Relaxed point defects in Al6As4S3 (Cmc21)

Each is one defect in a periodic cell, named by the atoms that it adds and removes. Nearby atoms may have rearranged, and its site needn't be the most stable one. Unless it was free, the lattice is the bulk crystal's, which may come from another functional.

Ge in place of one As atom (Al48As31GeS24, charge +1, atomic moments summing to 1 μB), relaxed in r2SCAN+rVV10:
104
Lattice="0 -13.6245 0 -13.5488 3.4061 0 0 -6.8122 -12.8254" pbc="T T T"
Al -1.766 -15.977 -12.767
Al -1.757 -9.153 -12.759
Al -11.777 -5.758 -12.754
Al -11.803 -12.58 -12.746
As -5.761 -15.886 -10.464
As -3.639 -12.502 -10.457
As -5.747 -9.07 -10.465
As -7.795 -5.687 -10.455
S -1.883 -15.971 -10.441
As -9.889 -15.915 -10.446
S -11.769 -12.568 -10.419
Ge -7.793 -12.465 -10.399
As -9.834 -9.107 -10.434
S -1.868 -9.14 -10.434
S -11.663 -5.758 -10.427
As -3.717 -5.671 -10.446
S -13.529 -8.908 -10.326
S -0.024 -5.536 -10.309
Al -7.834 -14.888 -9.664
Al -3.704 -14.814 -9.679
Al -9.933 -11.445 -9.664
Al -5.673 -11.394 -9.729
Al -7.789 -8.001 -9.67
Al -3.703 -7.995 -9.675
Al -9.837 -4.614 -9.664
Al -5.77 -4.589 -9.669
Al -1.777 -18.099 -9.549
Al -11.823 -14.703 -9.535
Al -1.734 -11.269 -9.548
Al -11.771 -7.885 -9.536
As -5.764 -11.359 -7.27
As -7.796 -14.763 -7.246
As -3.694 -14.759 -7.24
As -9.858 -11.356 -7.215
S -1.869 -11.293 -7.227
S -11.668 -7.893 -7.213
As -7.79 -7.946 -7.242
As -3.698 -7.946 -7.232
As -9.849 -4.543 -7.224
As -5.763 -4.541 -7.244
S -1.875 -4.483 -7.225
S -11.687 -1.081 -7.213
S 0 -14.951 -7.121
S -13.543 -4.736 -7.125
Al -7.797 -12.445 -6.473
Al -3.709 -12.439 -6.486
Al -9.827 -9.027 -6.461
Al -5.754 -9.041 -6.485
Al -7.797 -5.637 -6.468
Al -3.712 -5.622 -6.473
Al -9.851 -2.223 -6.465
Al -5.74 -2.23 -6.477
Al -1.766 -15.976 -6.343
Al -11.794 -12.575 -6.325
Al -1.763 -9.162 -6.344
Al -11.782 -5.758 -6.333
S -11.676 -12.545 -4.004
As -7.789 -12.489 -4.044
As -3.703 -12.485 -4.039
As -9.844 -9.084 -4.01
As -5.761 -9.087 -4.042
S -1.872 -9.14 -4.021
S -11.671 -5.733 -4.006
As -7.787 -5.669 -4.032
As -3.697 -5.678 -4.029
As -9.85 -2.27 -4.019
As -5.758 -2.259 -4.046
S -1.876 -2.327 -4.021
S -0.001 -12.304 -3.922
S -13.545 -2.081 -3.922
Al -9.83 -11.407 -3.262
Al -5.753 -11.394 -3.271
Al -7.79 -7.974 -3.271
Al -3.712 -7.999 -3.278
Al -9.832 -4.59 -3.258
Al -5.745 -4.569 -3.285
Al -7.796 -1.17 -3.27
Al -3.712 -1.177 -3.275
Al -1.767 -11.273 -3.146
Al -11.789 -7.869 -3.137
Al -1.761 -4.458 -3.144
Al -11.785 -1.054 -3.131
As -9.842 -11.357 -0.819
As -5.76 -11.357 -0.839
S -1.869 -11.295 -0.82
As -7.788 -7.953 -0.805
S -11.682 -7.893 -0.81
As -3.695 -7.945 -0.832
As -9.858 -4.538 -0.791
As -5.717 -4.519 -0.84
S -1.854 -4.472 -0.82
S -11.677 -1.079 -0.806
As -7.788 -1.134 -0.838
As -3.686 -1.122 -0.83
S -0.001 -8.13 -0.717
S -13.536 2.096 -0.7
Al -3.71 -12.43 -0.066
Al -5.735 -9.051 -0.071
Al -9.851 -9.04 -0.063
Al -7.759 -5.611 -0.143
Al -3.68 -5.628 -0.073
Al -9.831 -2.206 -0.054
Al -5.74 -2.205 -0.071
Al -7.793 1.172 -0.062

Ge in place of one As atom (Al108As71GeS54, charge -1), relaxed in r2SCAN+rVV10:
234
Lattice="13.5488 10.2184 6.4127 -13.5488 10.2184 -6.4127 -13.5488 3.4061 12.8254" pbc="T T T"
As -9.846 11.335 -4.02
S -13.55 11.535 -3.894
Al -9.839 9.031 -3.271
Al -7.797 12.491 -3.279
Al -11.768 12.58 -3.153
S -1.879 2.331 -0.809
As -7.786 5.675 -0.836
As -3.7 5.676 -0.82
As -9.849 9.085 -0.823
As -5.759 9.08 -0.837
S -1.881 9.14 -0.811
S -15.433 12.547 -0.806
As -7.786 12.474 -0.83
As -3.705 12.494 -0.825
S -11.665 12.553 -0.817
As -5.745 15.903 -0.829
S -1.872 15.951 -0.808
S -13.549 8.886 -0.697
Al -5.752 4.574 -0.063
Al -7.796 7.987 -0.067
Al -3.723 7.997 -0.062
Al -17.272 11.404 -0.057
Al -9.824 11.409 -0.063
Al -5.757 11.392 -0.062
Al -7.797 14.799 -0.097
Al -3.722 14.815 -0.06
Al -1.766 4.463 0.072
Al -11.772 7.866 0.069
Al -1.779 11.276 0.065
Al -11.773 14.685 0.072
Al -1.77 18.083 0.069
As -5.764 4.541 2.37
S -1.883 4.48 2.397
S 1.825 4.497 2.402
S -11.668 7.884 2.395
As -7.787 7.948 2.367
As -3.702 7.941 2.384
As 3.681 7.945 2.397
As -17.252 11.347 2.387
As -9.854 11.349 2.385
S -1.885 11.294 2.393
S 1.866 11.315 2.399
As -5.76 11.352 2.373
S -15.434 14.698 2.399
S -11.674 14.698 2.402
As -7.789 14.76 2.351
As -3.702 14.755 2.389
As 3.706 14.751 2.387
S -1.881 18.102 2.396
S 1.875 18.089 2.397
As -5.761 18.169 2.376
S -0.002 8.147 2.508
S -13.554 11.545 2.513
S -0.004 14.94 2.516
Al -7.799 5.641 3.142
Al -3.722 5.623 3.144
Al 3.738 5.595 3.132
Al -17.271 9.029 3.148
Al -9.828 9.033 3.144
Al -5.752 9.046 3.144
Al 5.752 9.02 3.135
Al -3.723 12.438 3.147
Al 3.724 12.431 3.143
Al -7.799 12.457 3.132
Al -9.825 15.839 3.141
Al -5.759 15.855 3.137
Al 5.755 15.857 3.144
Al -3.72 19.249 3.148
Al -7.797 19.263 3.146
Al -19.301 12.453 3.15
Al -1.767 2.349 3.28
Al -11.778 5.754 3.276
Al -1.775 9.164 3.276
Al 1.775 9.174 3.272
Al -15.326 12.569 3.283
Al -11.778 12.568 3.28
Al -1.775 15.97 3.28
Al 1.773 15.963 3.279
As -5.763 2.268 5.574
S -11.668 5.734 5.598
As -7.789 5.675 5.573
As -3.704 5.678 5.588
As 3.685 5.689 5.596
As -17.251 9.082 5.593
As -9.848 9.085 5.587
As -5.763 9.08 5.575
S -1.884 9.143 5.601
S 1.879 9.147 5.603
As 5.761 9.074 5.574
As 9.851 9.088 5.594
As -23.394 12.495 5.594
As -19.31 12.492 5.58
S -15.432 12.547 5.606
S -11.67 12.545 5.604
As -7.789 12.488 5.567
As -3.702 12.491 5.592
As 3.704 12.488 5.59
As 7.789 12.485 5.577
As -17.258 15.899 5.597
As -9.849 15.897 5.59
As -5.764 15.894 5.574
S 1.881 15.948 5.605
S -1.882 15.953 5.606
As -7.788 19.301 5.579
As -3.702 19.304 5.594
S -11.667 19.359 5.608
S -0.007 5.485 5.722
S -13.549 8.885 5.707
S -0.001 12.298 5.723
S -13.552 15.699 5.715
Al -5.754 4.576 6.349
Al -9.826 11.405 6.35
Al -5.756 11.391 6.346
Al 5.755 11.378 6.347
Al -7.798 14.793 6.349
Al -9.829 4.59 6.353
Al -7.798 7.983 6.355
Al -3.722 7.996 6.353
Al 3.717 7.992 6.356
Al 7.8 7.979 6.354
Al -21.344 11.393 6.354
Al -17.274 11.403 6.355
Al 9.831 11.402 6.354
Al -23.36 14.819 6.365
Al -19.317 14.804 6.364
Al -3.726 14.809 6.353
Al 3.724 14.806 6.351
Al -9.826 18.213 6.355
Al -5.754 18.2 6.351
Al -7.797 21.608 6.355
Al -1.775 4.461 6.487
Al -15.321 7.866 6.484
Al -11.776 7.866 6.481
Al -1.775 11.272 6.488
Al 1.774 11.272 6.487
Al -15.33 14.683 6.488
Al -11.778 14.679 6.484
Al -1.773 18.084 6.486
As -9.849 4.536 8.793
As -5.76 4.538 8.777
S -15.421 7.889 8.808
S -11.669 7.883 8.8
As -7.789 7.947 8.781
As -3.699 7.939 8.793
As 3.7 7.945 8.805
As -21.338 11.35 8.786
As -17.245 11.336 8.798
S -1.884 11.292 8.811
S 1.879 11.295 8.813
As 9.85 11.35 8.801
As -9.846 11.351 8.791
As -5.765 11.355 8.775
As 5.762 11.352 8.782
As -19.315 14.739 8.792
S -15.43 14.695 8.81
S -11.667 14.699 8.808
As -7.787 14.755 8.781
As -3.703 14.753 8.798
As 3.699 14.754 8.796
S -1.881 18.105 8.81
As -17.235 18.168 8.806
As -9.84 18.158 8.801
As -5.761 18.161 8.784
S -11.664 21.511 8.812
As -7.786 21.572 8.786
S -0.001 8.142 8.923
S -13.545 11.547 8.92
S -0.004 14.95 8.919
S -13.531 18.36 8.922
Al -17.282 15.846 9.548
Al -7.796 5.635 9.555
Al -3.726 5.624 9.567
Al -17.265 9.024 9.56
Al -9.834 9.033 9.559
Al -5.749 9.047 9.553
Al -19.295 12.445 9.553
Al -7.797 12.447 9.564
Al -3.727 12.434 9.563
Al 3.722 12.435 9.558
Al 7.797 12.45 9.554
Al -9.826 15.838 9.561
Al -5.755 15.853 9.56
Al -7.793 19.263 9.559
Al -9.826 22.658 9.565
Al -15.313 5.759 9.692
Al -11.77 5.758 9.7
Al -1.776 9.16 9.696
Al 1.773 9.161 9.695
Al -15.321 12.566 9.688
Al -11.772 12.567 9.694
Al -1.776 15.972 9.691
Al -15.315 19.372 9.688
Al -11.765 19.381 9.695
S -11.659 5.739 12.02
As -7.786 5.684 11.969
As -9.845 9.081 11.986
As -5.763 9.079 11.968
S -1.881 9.139 12.017
As -7.789 12.479 11.994
As -3.706 12.488 12.006
As 3.701 12.49 12.002
S -11.661 12.551 12.016
As -9.845 15.894 12.006
As -5.762 15.89 11.992
S -1.882 15.953 12.015
As -7.785 19.301 11.991
S -11.661 19.358 12.019
S -13.55 8.885 12.114
S 0.001 12.294 12.129
S -13.55 15.7 12.123
S -13.545 22.514 12.129
Al -7.795 7.987 12.812
Al -3.734 8.004 12.776
Al -9.83 11.386 12.779
Al -5.754 11.372 12.776
Al -7.796 14.784 12.768
Al -3.721 14.804 12.768
Al -9.823 18.212 12.768
Al -5.753 18.197 12.766
Al -11.77 7.877 12.907
Al -1.775 11.27 12.898
Al 1.772 11.273 12.901
Al -11.778 14.678 12.899
Al -11.771 21.492 12.898
Ge -7.79 7.954 15.206
S -1.872 11.293 15.222
As -5.741 11.356 15.205
As -7.787 14.747 15.2
As -3.691 14.762 15.213
As -5.759 18.16 15.198
S 0.007 14.951 15.339
Al -5.781 9.023 15.961
Al -3.717 12.439 15.97
Al -5.752 15.849 15.968

Ge in place of one As atom (Al108As71GeS54, atomic moments summing to 0.5 μB), relaxed in r2SCAN+rVV10:
234
Lattice="13.5488 10.2184 6.4127 -13.5488 10.2184 -6.4127 -13.5488 3.4061 12.8254" pbc="T T T"
As -9.848 11.359 -4.007
S -13.567 11.509 -3.9
Al -9.832 9.033 -3.256
Al -7.802 12.446 -3.176
Al -11.803 12.552 -3.138
As -5.758 15.876 -0.855
S -1.883 2.327 -0.809
As -7.791 5.676 -0.833
As -3.71 5.675 -0.819
As -9.848 9.078 -0.812
As -5.758 9.076 -0.829
S -1.882 9.139 -0.81
S -15.434 12.548 -0.809
S -11.673 12.54 -0.81
As -7.792 12.458 -0.767
As -3.703 12.486 -0.815
S -1.877 15.951 -0.809
S -13.547 8.888 -0.698
Al -5.759 4.574 -0.061
Al -7.795 7.982 -0.055
Al -3.719 7.991 -0.055
Al -17.272 11.404 -0.054
Al -7.795 14.787 -0.064
Al -3.718 14.805 -0.058
Al -9.846 11.39 -0.036
Al -5.743 11.377 -0.039
Al -1.781 4.459 0.071
Al -11.778 7.86 0.075
Al -1.769 11.272 0.071
Al -11.777 14.672 0.073
Al -1.77 18.084 0.073
As -5.765 4.539 2.37
S -1.894 4.471 2.397
S 1.78 4.472 2.393
S -11.665 7.884 2.4
As -7.787 7.95 2.376
As -3.701 7.94 2.389
As 3.698 7.92 2.38
As -9.855 11.346 2.404
As -5.752 11.348 2.387
S -1.876 11.289 2.396
S 1.888 11.285 2.394
As -17.256 11.355 2.391
S -15.435 14.702 2.398
S -11.667 14.697 2.399
As 3.707 14.747 2.389
As -7.788 14.764 2.37
As -3.701 14.753 2.388
S -1.882 18.106 2.398
S 1.882 18.101 2.402
As -5.759 18.159 2.361
S -0.002 8.131 2.502
S -13.554 11.544 2.506
S 0 14.947 2.506
Al -7.797 5.64 3.145
Al 3.649 5.568 3.106
Al 5.755 9.016 3.141
Al -7.795 12.453 3.135
Al -5.752 15.856 3.147
Al 5.754 15.856 3.148
Al -3.723 19.249 3.147
Al -7.792 19.261 3.141
Al -3.728 5.622 3.15
Al -17.271 9.035 3.15
Al -9.829 9.029 3.158
Al -5.75 9.042 3.154
Al -3.712 12.435 3.153
Al 3.728 12.427 3.151
Al -19.306 12.459 3.152
Al -9.828 15.843 3.151
Al -1.779 2.338 3.278
Al -11.777 5.752 3.28
Al -1.769 9.158 3.279
Al 1.773 9.151 3.273
Al -15.323 12.57 3.279
Al -11.785 12.567 3.283
Al -1.771 15.973 3.278
Al 1.774 15.966 3.278
As -5.761 2.273 5.583
S -11.667 5.734 5.605
As -7.79 5.678 5.576
As -3.707 5.677 5.596
As 3.701 5.66 5.571
As -17.255 9.097 5.595
As -9.848 9.086 5.601
As -5.758 9.081 5.585
S -1.878 9.141 5.604
S 1.885 9.135 5.598
As 5.763 9.075 5.574
As 9.848 9.081 5.59
As -23.388 12.509 5.602
As -19.316 12.506 5.585
As -7.788 12.492 5.565
As -3.697 12.494 5.595
As 3.703 12.487 5.596
As 7.787 12.484 5.578
S -15.43 12.553 5.603
S -11.674 12.553 5.606
As -17.252 15.902 5.596
As -9.848 15.899 5.596
As -5.759 15.893 5.578
S 1.879 15.947 5.603
S -1.882 15.956 5.603
As -7.787 19.302 5.576
As -3.705 19.304 5.593
S -11.663 19.364 5.601
S 0.001 5.482 5.715
S -13.551 8.895 5.707
S 0.005 12.294 5.709
S -13.553 15.706 5.711
Al 3.723 7.983 6.342
Al 7.798 7.969 6.338
Al -9.829 11.412 6.345
Al -5.754 11.396 6.34
Al -7.795 14.796 6.349
Al -9.824 4.597 6.364
Al -5.76 4.582 6.361
Al -7.796 7.984 6.353
Al -3.717 7.996 6.353
Al -21.343 11.397 6.361
Al -17.274 11.417 6.358
Al 5.754 11.384 6.35
Al 9.826 11.4 6.354
Al -23.375 14.831 6.374
Al -19.307 14.818 6.372
Al -3.72 14.811 6.357
Al 3.72 14.807 6.356
Al -9.826 18.218 6.355
Al -5.754 18.201 6.351
Al -7.794 21.61 6.355
Al -1.774 4.462 6.486
Al -15.323 7.878 6.485
Al -11.783 7.868 6.481
Al -1.768 11.274 6.483
Al 1.775 11.267 6.483
Al -15.323 14.682 6.489
Al -11.781 14.685 6.485
Al -1.773 18.088 6.485
As -9.837 4.55 8.815
As -5.772 4.551 8.797
S -15.436 7.883 8.81
S -11.674 7.89 8.803
As -3.698 7.946 8.796
As 3.705 7.939 8.791
As -7.791 7.968 8.784
As -17.255 11.347 8.802
S -1.881 11.297 8.806
S 1.885 11.291 8.809
As 9.837 11.348 8.799
As -21.339 11.355 8.793
As -9.844 11.364 8.787
As -5.76 11.367 8.769
As 5.758 11.351 8.783
S -15.429 14.687 8.814
S -11.666 14.706 8.81
As -19.316 14.77 8.803
As -7.789 14.764 8.78
As -3.704 14.761 8.801
As 3.703 14.754 8.801
As -17.189 18.15 8.79
S -1.883 18.11 8.81
As -9.833 18.164 8.8
As -5.758 18.166 8.783
S -11.662 21.521 8.813
As -7.788 21.577 8.787
S 0.001 8.139 8.917
S -13.542 11.537 8.918
S -0.004 14.952 8.92
S -13.515 18.359 8.919
Al -9.841 9.048 9.544
Al -5.745 9.063 9.539
Al -3.725 5.629 9.564
Al -7.795 5.671 9.587
Al -17.277 9.026 9.562
Al -3.72 12.442 9.559
Al 3.721 12.438 9.566
Al -19.303 12.454 9.566
Al -7.794 12.458 9.555
Al 7.79 12.452 9.562
Al -17.261 15.839 9.565
Al -9.825 15.847 9.564
Al -5.756 15.86 9.559
Al -7.787 19.269 9.56
Al -9.824 22.666 9.569
Al -15.323 5.751 9.692
Al -11.778 5.76 9.694
Al -1.77 9.166 9.688
Al 1.775 9.158 9.688
Al -15.317 12.556 9.69
Al -11.776 12.572 9.688
Al -1.774 15.978 9.691
Al -15.286 19.379 9.694
Al -11.753 19.389 9.694
S -11.672 5.74 12.019
As -7.79 5.731 12.039
As -9.886 9.108 11.981
As -5.733 9.108 11.964
S -1.871 9.146 12.011
As -7.789 12.49 11.987
As -3.693 12.505 12.003
As 3.704 12.496 12.014
S -11.672 12.564 12.013
As -9.844 15.905 12.009
As -5.76 15.899 11.991
S -1.881 15.966 12.016
As -7.786 19.309 11.992
S -11.657 19.377 12.018
S -13.569 8.895 12.108
S 0.004 12.302 12.127
S -13.552 15.715 12.126
S -13.55 22.519 12.126
Al -7.802 8.103 12.746
Al -3.71 8.004 12.762
Al -9.838 11.414 12.76
Al -5.743 11.405 12.757
Al -7.794 14.797 12.761
Al -3.718 14.819 12.767
Al -9.824 18.223 12.771
Al -5.754 18.206 12.764
Al -11.802 7.873 12.892
Al -1.768 11.277 12.895
Al 1.774 11.276 12.9
Al -11.78 14.692 12.895
Al -11.773 21.507 12.902
Ge -7.785 7.931 15.193
As -5.752 11.332 15.189
S -1.875 11.289 15.221
As -7.787 14.738 15.193
As -3.705 14.752 15.211
As -5.766 18.156 15.195
S 0.001 14.95 15.336
Al -5.697 8.995 15.932
Al -3.718 12.43 15.97
Al -5.758 15.848 15.971
